Relaxed structures from a DFT study of these cases:
- a 2-atom Pt cluster on bare monoclinic HfO2(-111)
- a single Pt adatom on bare monoclinic HfO2(-111)
- a 3-atom Pt cluster on bare monoclinic HfO2(-111)
- a 4-atom Pt cluster on bare monoclinic HfO2(-111)
- a 5-atom Pt cluster on bare monoclinic HfO2(-111)
- a 6-atom Pt cluster on bare monoclinic HfO2(-111)

They can include metastable forms and reference structures, such as a clean host or a free molecule. Learned potentials proposed many of the starting structures, and made any amorphous part.

A slab (Hf36O72Pt4), relaxed in PBEsol with the first 36 atoms held:
112
Lattice="11.8704 0 0 -4.9449 11.0328 0 0 0 27.3" pbc="T T F"
O 7.924 3.174 2
O 2.319 6.852 2
O -3.286 10.529 2
O 10.59 0.416 2.448
O 4.985 4.093 2.448
O -0.62 7.771 2.448
O 4.385 0.5 2.553
O -1.22 4.177 2.553
O 5.045 7.855 2.553
O 8.164 0.628 2.949
Hf 9.442 2.306 2.904
O 2.559 4.306 2.949
Hf 3.837 5.984 2.904
O -3.046 7.983 2.949
Hf -1.768 9.662 2.904
O 1.771 1.988 3.136
O 8.036 5.665 3.136
O 2.431 9.343 3.136
Hf 3.79 2.556 3.16
Hf -1.815 6.234 3.16
Hf 4.451 9.911 3.16
Hf 6.25 0.095 3.445
Hf 0.579 0.316 3.425
Hf 0.645 3.772 3.445
Hf 6.844 3.994 3.425
Hf 6.91 7.45 3.445
Hf 1.239 7.671 3.425
O 5.826 2.098 3.943
O 0.221 5.776 3.943
O 6.486 9.454 3.943
O -0.571 2.208 4.154
O 5.695 5.886 4.154
O 0.09 9.564 4.154
O 8.513 3.06 4.492
O 2.908 6.738 4.492
O -2.697 10.416 4.492
O 3.734 2.887 5.135
O -1.888 6.561 5.111
O 4.395 10.228 5.133
O 6.635 0.174 5.498
O 1.029 3.829 5.502
O 7.276 7.545 5.49
O 0.243 0.271 5.728
O 6.497 3.939 5.732
O 0.88 7.62 5.721
Hf 5.486 2.023 6.021
Hf -0.119 5.698 6.039
Hf 6.136 9.373 6.029
O 4.219 0.427 6.203
O -1.379 4.095 6.244
Hf -0.281 2.236 6.285
Hf 5.989 5.922 6.299
O 4.881 7.78 6.25
Hf 0.368 9.59 6.26
O 9.631 1.669 6.531
Hf 8.533 3.537 6.492
Hf 2.928 7.17 6.507
Hf -2.67 10.894 6.487
O 4.06 5.337 6.559
O -1.581 9.056 6.557
Hf 8.381 0.088 6.73
Hf -2.857 7.454 6.712
Hf 2.773 3.78 6.764
O 8.023 5.518 7.044
O 2.421 9.167 7.027
O 1.781 1.839 7.083
O 1.648 5.593 7.216
O 7.228 1.914 7.277
O -3.998 9.293 7.284
O -1.16 6.644 7.536
O 4.534 2.874 7.638
O 5.2 10.281 7.64
O -0.301 2.503 8.33
O 5.986 6.336 8.328
O 0.399 10.065 8.3
O 8.853 3.54 8.609
O -2.395 10.924 8.629
O 3.214 7.208 8.678
O -3.2 7.365 8.82
O 3.092 11.001 8.806
O 2.447 3.687 8.856
O -0.097 5.077 9.192
Hf 2.078 9.054 9.212
Hf 1.469 1.746 9.296
Hf 7.639 1.965 9.327
Hf -3.617 9.368 9.336
Hf 7.644 5.444 9.351
Hf 1.85 5.668 9.434
O 0.739 7.457 9.365
Hf -1.218 6.881 9.522
Hf 4.527 3.128 9.609
Hf 5.143 10.617 9.611
O 6.542 3.724 9.663
O 0.251 0.132 9.763
Hf -1.227 3.512 9.816
O 6.316 8.845 9.801
O 5.746 1.392 9.876
Hf -0.506 10.749 9.911
Hf 5.077 7.132 9.973
O 9.489 1.577 10.227
O 4.225 5.107 10.21
O -1.749 8.966 10.216
O 3.304 1.604 10.314
O -2.337 5.34 10.319
O 3.908 9.144 10.414
O 0.409 2.722 10.824
O 6.677 6.326 10.797
O 1.063 9.847 10.831
Pt 2.45 8.278 11.724
Pt 0.918 4.452 11.759
Pt 3.129 5.861 11.765
Pt 1.151 6.625 13.035

A slab (Hf36O72Pt4, net moment 2 μB), relaxed in rev-vdW-DF2 with the first 36 atoms held:
112
Lattice="11.8704 0 0 -4.9449 11.0328 0 0 0 27.3" pbc="T T F"
O 7.924 3.174 2
O 2.319 6.852 2
O -3.286 10.529 2
O 10.59 0.416 2.448
O 4.985 4.093 2.448
O -0.62 7.771 2.448
O 4.385 0.5 2.553
O -1.22 4.177 2.553
O 5.045 7.855 2.553
O 8.164 0.628 2.949
Hf 9.442 2.306 2.904
O 2.559 4.306 2.949
Hf 3.837 5.984 2.904
O -3.046 7.983 2.949
Hf -1.768 9.662 2.904
O 1.771 1.988 3.136
O 8.036 5.665 3.136
O 2.431 9.343 3.136
Hf 3.79 2.556 3.16
Hf -1.815 6.234 3.16
Hf 4.451 9.911 3.16
Hf 6.25 0.095 3.445
Hf 0.579 0.316 3.425
Hf 0.645 3.772 3.445
Hf 6.844 3.994 3.425
Hf 6.91 7.45 3.445
Hf 1.239 7.671 3.425
O 5.826 2.098 3.943
O 0.221 5.776 3.943
O 6.486 9.454 3.943
O -0.571 2.208 4.154
O 5.695 5.886 4.154
O 0.09 9.564 4.154
O 8.513 3.06 4.492
O 2.908 6.738 4.492
O -2.697 10.416 4.492
O 3.735 2.893 5.145
O -1.887 6.577 5.133
O 4.388 10.228 5.149
O 6.643 0.173 5.517
O 1.028 3.831 5.51
O 7.293 7.545 5.508
O 0.233 0.261 5.746
O 0.887 7.631 5.743
O 6.495 3.941 5.752
Hf 5.485 2.029 6.048
Hf 6.142 9.37 6.048
Hf -0.125 5.71 6.069
O 4.212 0.432 6.209
Hf -0.288 2.239 6.296
O -1.387 4.098 6.252
Hf 5.994 5.929 6.318
O 4.877 7.781 6.256
Hf 0.374 9.595 6.303
Hf 8.528 3.535 6.516
Hf 2.921 7.174 6.525
Hf -2.674 10.88 6.491
O 9.626 1.666 6.556
O 4.062 5.337 6.584
O -1.571 9.05 6.599
Hf 8.377 0.079 6.767
Hf 2.77 3.779 6.766
Hf -2.835 7.426 6.773
O 1.769 1.833 7.088
O 8.021 5.518 7.085
O 2.429 9.166 7.104
O 1.637 5.59 7.242
O 7.215 1.915 7.32
O -3.994 9.274 7.329
O -1.146 6.603 7.617
O 4.532 2.874 7.687
O 5.201 10.264 7.677
O 0.421 10.123 8.339
O -0.308 2.538 8.354
O 5.987 6.367 8.364
O -2.377 10.947 8.644
O 8.851 3.54 8.652
O 3.229 7.195 8.692
O 2.443 3.683 8.86
O -3.167 7.349 8.917
O 3.084 11.015 8.864
Hf 1.452 1.731 9.292
O 0.777 7.498 9.34
Hf 2.123 9.051 9.303
Hf 7.609 1.976 9.383
O -0.072 5.069 9.354
Hf 7.648 5.468 9.435
Hf -3.609 9.353 9.389
Hf 1.902 5.65 9.47
O 0.254 0.118 9.747
Hf 4.487 3.205 9.672
O 6.505 3.763 9.693
Hf -1.162 6.874 9.675
Hf 5.14 10.592 9.655
O 5.708 1.442 9.946
Hf -1.258 3.477 9.884
O 6.362 8.828 9.899
Hf -0.579 10.835 9.896
Hf 5.046 7.144 9.991
O 9.461 1.583 10.302
O 4.024 5.192 10.336
O -1.73 9.023 10.288
O 3.946 9.069 10.343
O 3.261 1.654 10.369
O -2.348 5.3 10.431
O 0.342 2.553 10.893
O 6.622 6.297 10.873
O 1.043 9.999 10.905
Pt 1.17 4.155 11.771
Pt 2.713 6.285 11.896
Pt 1.346 8.489 12.155
Pt 0.174 6.355 12.427

A slab (Hf36O72Pt4), relaxed in PBEsol with the first 36 atoms held:
112
Lattice="11.8704 0 0 -4.9449 11.0328 0 0 0 27.3" pbc="T T F"
O 7.924 3.174 2
O 2.319 6.852 2
O -3.286 10.529 2
O 10.59 0.416 2.448
O 4.985 4.093 2.448
O -0.62 7.771 2.448
O 4.385 0.5 2.553
O -1.22 4.177 2.553
O 5.045 7.855 2.553
O 8.164 0.628 2.949
Hf 9.442 2.306 2.904
O 2.559 4.306 2.949
Hf 3.837 5.984 2.904
O -3.046 7.983 2.949
Hf -1.768 9.662 2.904
O 1.771 1.988 3.136
O 8.036 5.665 3.136
O 2.431 9.343 3.136
Hf 3.79 2.556 3.16
Hf -1.815 6.234 3.16
Hf 4.451 9.911 3.16
Hf 6.25 0.095 3.445
Hf 0.579 0.316 3.425
Hf 0.645 3.772 3.445
Hf 6.844 3.994 3.425
Hf 6.91 7.45 3.445
Hf 1.239 7.671 3.425
O 5.826 2.098 3.943
O 0.221 5.776 3.943
O 6.486 9.454 3.943
O -0.571 2.208 4.154
O 5.695 5.886 4.154
O 0.09 9.564 4.154
O 8.513 3.06 4.492
O 2.908 6.738 4.492
O -2.697 10.416 4.492
O 3.731 2.9 5.121
O -1.866 6.564 5.13
O 4.397 10.253 5.134
O 6.634 0.159 5.501
O 1.028 3.868 5.495
O 7.3 7.535 5.491
O 0.225 0.261 5.739
O 6.491 3.951 5.728
O 0.901 7.628 5.726
Hf 5.482 2.024 6.039
Hf -0.117 5.695 6.025
Hf 6.148 9.372 6.02
O 4.221 0.418 6.219
O -1.391 4.11 6.203
O 4.869 7.784 6.164
Hf -0.278 2.255 6.299
Hf 5.976 5.923 6.272
Hf 0.377 9.597 6.284
Hf 8.533 3.519 6.487
Hf 2.933 7.227 6.494
O -1.579 9.026 6.54
Hf -2.682 10.893 6.493
O 9.659 1.668 6.593
O 4.043 5.365 6.601
Hf 2.769 3.759 6.738
Hf -2.827 7.447 6.724
Hf 8.376 0.088 6.751
O 1.757 1.84 7.037
O 8.034 5.512 7.036
O 2.417 9.204 7.09
O 7.247 1.921 7.217
O 1.618 5.616 7.277
O -3.996 9.259 7.279
O 4.449 2.866 7.602
O -1.063 6.594 7.636
O 5.18 10.196 7.647
O -0.254 2.741 8.301
O 6.061 6.502 8.273
O 0.335 9.931 8.327
O 8.839 3.607 8.637
O 3.241 7.259 8.617
O -2.398 10.885 8.594
O 2.41 3.694 8.84
O -3.16 7.348 8.82
O 8.052 0.015 8.853
O 6.337 3.864 9.217
Hf 7.778 5.448 9.247
Hf 1.351 1.779 9.337
Hf 2 5.711 9.323
Hf -3.602 9.331 9.33
Hf 7.656 2.026 9.351
Hf 2.079 9.174 9.364
O 5.619 1.394 9.468
Hf 4.36 3.216 9.61
Hf -1.102 6.928 9.604
Hf 5.167 10.488 9.608
O 0.243 0.053 9.658
O 0.921 7.516 9.744
O 0.108 5.196 9.853
Hf 5.056 7.088 9.854
O 6.401 8.735 9.934
Hf -0.634 10.796 9.859
O 9.784 1.506 9.996
Hf -1.183 3.514 9.971
O 3.834 5.31 10.211
O -1.742 8.96 10.248
O 3.23 1.631 10.28
O -2.3 5.44 10.301
O 3.939 8.982 10.321
O 0.394 2.645 10.789
O 6.546 6 10.802
O 1.04 10.157 10.828
Pt 6.53 3.853 11.314
Pt 6.186 1.398 11.485
Pt 8.865 2.158 11.713
Pt 7.132 2.71 13.472

A slab (Hf36O72Pt4), relaxed in rev-vdW-DF2 with the first 36 atoms held:
112
Lattice="11.8704 0 0 -4.9449 11.0328 0 0 0 27.3" pbc="T T F"
O 7.924 3.174 2
O 2.319 6.852 2
O -3.286 10.529 2
O 10.59 0.416 2.448
O 4.985 4.093 2.448
O -0.62 7.771 2.448
O 4.385 0.5 2.553
O -1.22 4.177 2.553
O 5.045 7.855 2.553
O 8.164 0.628 2.949
Hf 9.442 2.306 2.904
O 2.559 4.306 2.949
Hf 3.837 5.984 2.904
O -3.046 7.983 2.949
Hf -1.768 9.662 2.904
O 1.771 1.988 3.136
O 8.036 5.665 3.136
O 2.431 9.343 3.136
Hf 3.79 2.556 3.16
Hf -1.815 6.234 3.16
Hf 4.451 9.911 3.16
Hf 6.25 0.095 3.445
Hf 0.579 0.316 3.425
Hf 0.645 3.772 3.445
Hf 6.844 3.994 3.425
Hf 6.91 7.45 3.445
Hf 1.239 7.671 3.425
O 5.826 2.098 3.943
O 0.221 5.776 3.943
O 6.486 9.454 3.943
O -0.571 2.208 4.154
O 5.695 5.886 4.154
O 0.09 9.564 4.154
O 8.513 3.06 4.492
O 2.908 6.738 4.492
O -2.697 10.416 4.492
O 3.73 2.902 5.135
O -1.87 6.565 5.144
O 4.393 10.258 5.15
O 6.64 0.162 5.516
O 1.032 3.869 5.509
O 7.304 7.537 5.505
O 6.488 3.948 5.75
O 0.896 7.625 5.746
O 0.221 0.259 5.76
Hf -0.117 5.698 6.047
Hf 6.148 9.376 6.041
Hf 5.483 2.027 6.062
O 4.219 0.417 6.238
O -1.395 4.11 6.224
O 4.866 7.783 6.182
Hf -0.278 2.256 6.325
Hf 5.977 5.924 6.297
Hf 0.377 9.597 6.308
Hf 8.53 3.513 6.512
Hf 2.93 7.221 6.515
Hf -2.684 10.888 6.513
O 9.657 1.663 6.619
O 4.043 5.359 6.623
O -1.58 9.021 6.558
Hf 8.372 0.08 6.783
Hf 2.768 3.749 6.766
Hf -2.829 7.438 6.752
O 1.758 1.836 7.064
O 8.033 5.509 7.067
O 2.417 9.201 7.114
O 7.238 1.916 7.267
O 1.611 5.61 7.315
O -4.004 9.254 7.317
O 4.454 2.855 7.646
O -1.06 6.585 7.68
O 5.18 10.184 7.691
O -0.254 2.74 8.342
O 6.049 6.493 8.316
O 0.329 9.921 8.368
O -2.39 10.881 8.628
O 8.837 3.606 8.682
O 3.242 7.256 8.652
O 8.044 0.007 8.904
O 2.412 3.687 8.885
O -3.16 7.344 8.862
O 6.337 3.861 9.289
Hf 7.771 5.45 9.302
Hf 1.351 1.778 9.392
Hf 7.653 2.02 9.416
Hf 1.997 5.705 9.375
Hf 2.076 9.168 9.42
Hf -3.606 9.328 9.381
O 5.618 1.387 9.543
O 0.241 0.053 9.712
Hf 4.36 3.209 9.668
Hf -1.108 6.923 9.663
Hf 5.163 10.483 9.666
O 0.918 7.508 9.805
O 0.104 5.187 9.905
Hf 5.049 7.085 9.917
Hf -0.64 10.786 9.918
O 9.782 1.502 10.036
Hf -1.19 3.509 10.031
O 6.399 8.729 9.99
O 3.827 5.307 10.285
O -1.754 8.957 10.325
O 3.224 1.622 10.356
O -2.31 5.436 10.378
O 3.93 8.974 10.399
O 0.398 2.641 10.856
O 6.555 6.018 10.869
O 1.032 10.131 10.894
Pt 6.527 3.855 11.418
Pt 6.19 1.388 11.59
Pt 8.895 2.136 11.8
Pt 7.157 2.705 13.588

A slab (Hf36O72Pt5), relaxed in r2SCAN+rVV10 with the first 36 atoms held:
113
Lattice="11.8704 0 0 -4.9449 11.0328 0 0 0 27.3" pbc="T T F"
O 7.924 3.174 2
O 2.319 6.852 2
O -3.286 10.529 2
O 10.59 0.416 2.448
O 4.985 4.093 2.448
O -0.62 7.771 2.448
O 4.385 0.5 2.553
O -1.22 4.177 2.553
O 5.045 7.855 2.553
O 8.164 0.628 2.949
Hf 9.442 2.306 2.904
O 2.559 4.306 2.949
Hf 3.837 5.984 2.904
O -3.046 7.983 2.949
Hf -1.768 9.662 2.904
O 1.771 1.988 3.136
O 8.036 5.665 3.136
O 2.431 9.343 3.136
Hf 3.79 2.556 3.16
Hf -1.815 6.234 3.16
Hf 4.451 9.911 3.16
Hf 6.25 0.095 3.445
Hf 0.579 0.316 3.425
Hf 0.645 3.772 3.445
Hf 6.844 3.994 3.425
Hf 6.91 7.45 3.445
Hf 1.239 7.671 3.425
O 5.826 2.098 3.943
O 0.221 5.776 3.943
O 6.486 9.454 3.943
O -0.571 2.208 4.154
O 5.695 5.886 4.154
O 0.09 9.564 4.154
O 8.513 3.06 4.492
O 2.908 6.738 4.492
O -2.697 10.416 4.492
O 3.738 2.892 5.134
O -1.855 6.583 5.133
O 4.385 10.265 5.108
O 6.625 0.189 5.494
O 1.039 3.862 5.505
O 7.293 7.503 5.496
O 0.229 0.278 5.725
O 6.503 3.947 5.732
O 0.893 7.619 5.738
Hf 5.482 2.025 6.03
Hf -0.111 5.709 6.034
Hf 6.14 9.389 6.045
O 4.223 0.431 6.235
O -1.388 4.112 6.162
O 4.883 7.773 6.209
Hf -0.283 2.239 6.28
Hf 5.975 5.92 6.278
Hf 0.382 9.607 6.298
Hf 8.552 3.539 6.471
Hf 2.936 7.229 6.501
Hf -2.673 10.869 6.5
O 9.649 1.694 6.61
O 4.02 5.359 6.557
O -1.541 9.019 6.576
Hf 8.371 0.072 6.73
Hf 2.772 3.768 6.742
Hf -2.829 7.454 6.737
O 1.783 1.828 7.054
O 8.044 5.522 7.054
O 2.402 9.204 7.05
O -3.95 9.263 7.18
O 7.223 1.931 7.278
O 1.626 5.618 7.299
O 4.532 2.915 7.642
O 5.072 10.22 7.56
O -1.079 6.538 7.663
O -0.191 2.86 8.267
O 5.983 6.262 8.316
O 0.39 10.052 8.337
O 8.839 3.606 8.601
O 3.258 7.29 8.656
O -2.365 10.89 8.653
O 2.432 3.68 8.836
O -3.161 7.389 8.841
O 8.042 0.009 8.865
O 0.118 0.171 9.028
Hf 7.736 5.429 9.245
Hf 1.468 1.722 9.255
Hf 7.586 2.022 9.316
Hf 2.024 5.684 9.347
Hf -3.722 9.372 9.345
O 6.222 8.792 9.357
Hf 2.033 9.181 9.384
Hf 4.481 3.251 9.608
Hf -1.099 6.88 9.63
O 0.905 7.455 9.638
Hf 5.14 10.686 9.582
O 6.52 3.812 9.671
O 5.694 1.492 9.836
Hf -1.209 3.479 9.828
Hf 5.055 7.177 9.866
O 0.147 5.113 9.951
Hf -0.566 10.848 9.959
O 9.467 1.691 10.17
O 3.882 5.288 10.236
O 3.284 1.731 10.289
O -2.314 5.341 10.297
O -1.538 8.881 10.252
O 3.919 9.033 10.473
O 0.245 2.379 10.793
O 6.674 6.271 10.79
O 1.019 10.004 10.822
Pt -2.815 9.64 11.733
Pt 0.223 0.611 11.862
Pt 5.26 9.606 12.036
Pt 7.051 7.771 12.075
Pt 7.261 9.799 13.556

A slab (Hf36O72Pt5), relaxed in r2SCAN+rVV10 with the first 36 atoms held:
113
Lattice="11.8704 0 0 -4.9449 11.0328 0 0 0 27.3" pbc="T T F"
O 7.924 3.174 2
O 2.319 6.852 2
O -3.286 10.529 2
O 10.59 0.416 2.448
O 4.985 4.093 2.448
O -0.62 7.771 2.448
O 4.385 0.5 2.553
O -1.22 4.177 2.553
O 5.045 7.855 2.553
O 8.164 0.628 2.949
Hf 9.442 2.306 2.904
O 2.559 4.306 2.949
Hf 3.837 5.984 2.904
O -3.046 7.983 2.949
Hf -1.768 9.662 2.904
O 1.771 1.988 3.136
O 8.036 5.665 3.136
O 2.431 9.343 3.136
Hf 3.79 2.556 3.16
Hf -1.815 6.234 3.16
Hf 4.451 9.911 3.16
Hf 6.25 0.095 3.445
Hf 0.579 0.316 3.425
Hf 0.645 3.772 3.445
Hf 6.844 3.994 3.425
Hf 6.91 7.45 3.445
Hf 1.239 7.671 3.425
O 5.826 2.098 3.943
O 0.221 5.776 3.943
O 6.486 9.454 3.943
O -0.571 2.208 4.154
O 5.695 5.886 4.154
O 0.09 9.564 4.154
O 8.513 3.06 4.492
O 2.908 6.738 4.492
O -2.697 10.416 4.492
O 3.741 2.906 5.13
O -1.867 6.574 5.133
O 4.402 10.27 5.125
O 6.645 0.188 5.499
O 1.03 3.87 5.498
O 7.303 7.514 5.502
O 0.223 0.273 5.723
O 6.494 3.945 5.725
O 0.891 7.626 5.743
Hf 5.487 2.024 6.032
Hf -0.133 5.71 6.048
Hf 6.153 9.38 6.045
O 4.212 0.442 6.183
O -1.403 4.101 6.162
O 4.877 7.776 6.173
Hf -0.289 2.247 6.28
Hf 5.981 5.925 6.271
Hf 0.38 9.618 6.298
Hf 8.538 3.538 6.482
Hf 2.932 7.216 6.479
Hf -2.682 10.894 6.477
O 9.656 1.674 6.63
O 4.032 5.359 6.574
O -1.542 9.042 6.565
Hf 8.385 0.068 6.748
Hf 2.766 3.774 6.731
Hf -2.809 7.449 6.758
O 1.76 1.862 7.021
O 2.441 9.188 7.049
O 8.009 5.503 7.067
O -3.946 9.272 7.217
O 7.222 1.936 7.288
O 1.611 5.606 7.289
O 4.523 2.902 7.643
O 5.099 10.145 7.631
O -1.101 6.514 7.674
O -0.206 2.871 8.282
O 5.967 6.379 8.302
O 0.526 10.193 8.284
O 2.61 0.015 8.6
O 8.838 3.592 8.613
O 3.213 7.264 8.61
O 2.429 3.69 8.831
O -3.229 7.342 8.81
O 8.082 0.037 8.866
O 0.148 0.166 8.988
Hf 1.445 1.75 9.234
Hf 7.599 2.024 9.331
Hf 7.714 5.473 9.288
Hf 1.973 5.679 9.338
Hf 2.118 9.138 9.296
Hf -3.53 9.407 9.316
Hf 4.476 3.26 9.605
O 0.911 7.481 9.637
O -1.49 8.945 9.563
Hf 5.173 10.649 9.622
O 6.496 3.85 9.659
Hf -1.133 6.946 9.699
Hf -1.24 3.507 9.838
Hf 4.978 7.168 9.833
O 6.335 8.834 9.763
O 5.71 1.515 9.856
Hf -0.581 10.894 9.855
O 0.134 5.111 9.977
O 9.482 1.675 10.228
O 3.866 5.326 10.225
O 3.279 1.752 10.288
O -2.359 5.31 10.317
O 3.947 9.032 10.294
O 0.246 2.417 10.833
O 6.612 6.379 10.83
O 1.141 10.016 10.855
Pt 7.499 8.145 11.497
Pt 0.234 0.649 11.778
Pt -2.857 10.099 11.991
Pt -0.311 9.561 12.159
Pt -2.07 7.74 12.387

A slab (Hf36O72Pt5), relaxed in r2SCAN+rVV10 with the first 36 atoms held:
113
Lattice="11.8704 0 0 -4.9449 11.0328 0 0 0 27.3" pbc="T T F"
O 7.924 3.174 2
O 2.319 6.852 2
O -3.286 10.529 2
O 10.59 0.416 2.448
O 4.985 4.093 2.448
O -0.62 7.771 2.448
O 4.385 0.5 2.553
O -1.22 4.177 2.553
O 5.045 7.855 2.553
O 8.164 0.628 2.949
Hf 9.442 2.306 2.904
O 2.559 4.306 2.949
Hf 3.837 5.984 2.904
O -3.046 7.983 2.949
Hf -1.768 9.662 2.904
O 1.771 1.988 3.136
O 8.036 5.665 3.136
O 2.431 9.343 3.136
Hf 3.79 2.556 3.16
Hf -1.815 6.234 3.16
Hf 4.451 9.911 3.16
Hf 6.25 0.095 3.445
Hf 0.579 0.316 3.425
Hf 0.645 3.772 3.445
Hf 6.844 3.994 3.425
Hf 6.91 7.45 3.445
Hf 1.239 7.671 3.425
O 5.826 2.098 3.943
O 0.221 5.776 3.943
O 6.486 9.454 3.943
O -0.571 2.208 4.154
O 5.695 5.886 4.154
O 0.09 9.564 4.154
O 8.513 3.06 4.492
O 2.908 6.738 4.492
O -2.697 10.416 4.492
O 3.737 2.891 5.134
O -1.855 6.583 5.133
O 4.384 10.267 5.107
O 6.626 0.19 5.493
O 1.042 3.862 5.504
O 7.295 7.504 5.495
O 0.228 0.279 5.724
O 6.504 3.949 5.732
O 0.891 7.62 5.738
Hf 5.483 2.023 6.029
Hf -0.11 5.708 6.033
Hf 6.14 9.387 6.043
O 4.222 0.431 6.229
O -1.39 4.114 6.155
O 4.881 7.775 6.202
Hf -0.282 2.239 6.28
Hf 5.976 5.92 6.277
Hf 0.384 9.607 6.3
Hf 8.553 3.542 6.47
Hf 2.936 7.231 6.501
Hf -2.674 10.871 6.501
O 9.653 1.695 6.614
O 4.025 5.358 6.563
O -1.538 9.02 6.58
Hf 8.371 0.074 6.727
Hf 2.773 3.77 6.741
Hf -2.827 7.458 6.736
O 2.407 9.205 7.047
O 1.787 1.829 7.053
O 8.05 5.523 7.052
O -3.95 9.265 7.178
O 7.222 1.933 7.279
O 1.627 5.618 7.299
O 4.536 2.915 7.64
O 5.069 10.22 7.556
O -1.078 6.536 7.663
O -0.189 2.869 8.263
O 5.984 6.264 8.314
O 0.393 10.059 8.338
O 8.846 3.606 8.599
O 3.267 7.286 8.651
O -2.365 10.887 8.653
O 2.434 3.68 8.835
O -3.16 7.395 8.841
O 8.043 0.01 8.864
O 0.112 0.178 9.016
Hf 7.743 5.429 9.239
Hf 1.473 1.721 9.254
Hf 7.59 2.022 9.315
Hf 2.029 5.683 9.345
Hf -3.728 9.37 9.344
O 6.221 8.795 9.355
Hf 2.036 9.183 9.387
Hf 4.486 3.251 9.606
Hf -1.094 6.881 9.628
O 0.911 7.457 9.629
Hf 5.141 10.691 9.574
O 6.523 3.816 9.661
O 5.703 1.495 9.848
Hf -1.204 3.484 9.825
Hf 5.055 7.175 9.863
O 0.153 5.117 9.958
Hf -0.564 10.85 9.962
O 9.475 1.691 10.168
O 3.888 5.286 10.233
O 3.289 1.732 10.285
O -2.311 5.343 10.295
O -1.516 8.877 10.256
O 3.919 9.031 10.474
O 0.254 2.383 10.788
O 6.678 6.269 10.785
O 1.026 10.006 10.823
Pt -2.793 9.649 11.723
Pt 0.249 0.615 11.853
Pt 5.27 9.607 12.028
Pt 7.066 7.777 12.056
Pt 7.279 9.801 13.542

A slab (Hf36O72Pt5), relaxed in PBEsol with the first 36 atoms held:
113
Lattice="11.8704 0 0 -4.9449 11.0328 0 0 0 27.3" pbc="T T F"
O 7.924 3.174 2
O 2.319 6.852 2
O -3.286 10.529 2
O 10.59 0.416 2.448
O 4.985 4.093 2.448
O -0.62 7.771 2.448
O 4.385 0.5 2.553
O -1.22 4.177 2.553
O 5.045 7.855 2.553
O 8.164 0.628 2.949
Hf 9.442 2.306 2.904
O 2.559 4.306 2.949
Hf 3.837 5.984 2.904
O -3.046 7.983 2.949
Hf -1.768 9.662 2.904
O 1.771 1.988 3.136
O 8.036 5.665 3.136
O 2.431 9.343 3.136
Hf 3.79 2.556 3.16
Hf -1.815 6.234 3.16
Hf 4.451 9.911 3.16
Hf 6.25 0.095 3.445
Hf 0.579 0.316 3.425
Hf 0.645 3.772 3.445
Hf 6.844 3.994 3.425
Hf 6.91 7.45 3.445
Hf 1.239 7.671 3.425
O 5.826 2.098 3.943
O 0.221 5.776 3.943
O 6.486 9.454 3.943
O -0.571 2.208 4.154
O 5.695 5.886 4.154
O 0.09 9.564 4.154
O 8.513 3.06 4.492
O 2.908 6.738 4.492
O -2.697 10.416 4.492
O 3.74 2.902 5.131
O -1.87 6.567 5.132
O 4.399 10.265 5.124
O 6.643 0.189 5.498
O 1.027 3.87 5.497
O 7.299 7.512 5.5
O 0.222 0.271 5.715
O 6.496 3.943 5.72
O 0.892 7.624 5.74
Hf 5.483 2.019 6.025
Hf -0.136 5.704 6.041
Hf 6.149 9.374 6.037
O 4.209 0.439 6.185
O -1.405 4.097 6.166
O 4.873 7.772 6.174
Hf -0.286 2.246 6.279
Hf 5.982 5.925 6.27
Hf 0.38 9.621 6.297
Hf 8.533 3.534 6.481
Hf 2.927 7.21 6.478
Hf -2.691 10.892 6.477
O 9.654 1.675 6.628
O 4.031 5.358 6.572
O -1.542 9.043 6.559
Hf 8.384 0.069 6.75
Hf 2.765 3.772 6.735
Hf -2.806 7.451 6.758
O 1.755 1.861 7.018
O 8.002 5.501 7.071
O 2.435 9.186 7.051
O -3.946 9.266 7.207
O 7.222 1.935 7.286
O 1.612 5.599 7.287
O 4.524 2.903 7.638
O 5.091 10.141 7.621
O -1.104 6.513 7.665
O -0.208 2.871 8.281
O 5.963 6.377 8.304
O 0.525 10.192 8.285
O 2.61 0.015 8.598
O 8.833 3.596 8.618
O 3.206 7.263 8.61
O 2.428 3.682 8.832
O -3.231 7.341 8.807
O 8.077 0.034 8.865
O 0.14 0.161 8.933
Hf 1.432 1.74 9.239
Hf 7.6 2.025 9.326
Hf 7.713 5.47 9.285
Hf 1.974 5.674 9.333
Hf 2.117 9.128 9.286
Hf -3.529 9.413 9.309
O -1.491 8.944 9.542
Hf 4.475 3.251 9.598
O 0.908 7.473 9.63
Hf 5.172 10.648 9.608
O 6.494 3.848 9.668
Hf -1.135 6.942 9.69
Hf -1.237 3.502 9.837
Hf 4.973 7.162 9.834
O 6.334 8.83 9.752
O 5.712 1.511 9.859
Hf -0.589 10.887 9.855
O 0.132 5.11 9.974
O 9.484 1.665 10.216
O 3.865 5.322 10.217
O 3.282 1.742 10.28
O -2.359 5.312 10.317
O 3.949 9.032 10.28
O 0.235 2.417 10.836
O 6.611 6.386 10.834
O 1.13 9.993 10.862
Pt 7.471 8.162 11.472
Pt 0.274 0.601 11.7
Pt -2.816 10.067 11.977
Pt -0.31 9.479 12.131
Pt -2.096 7.7 12.352
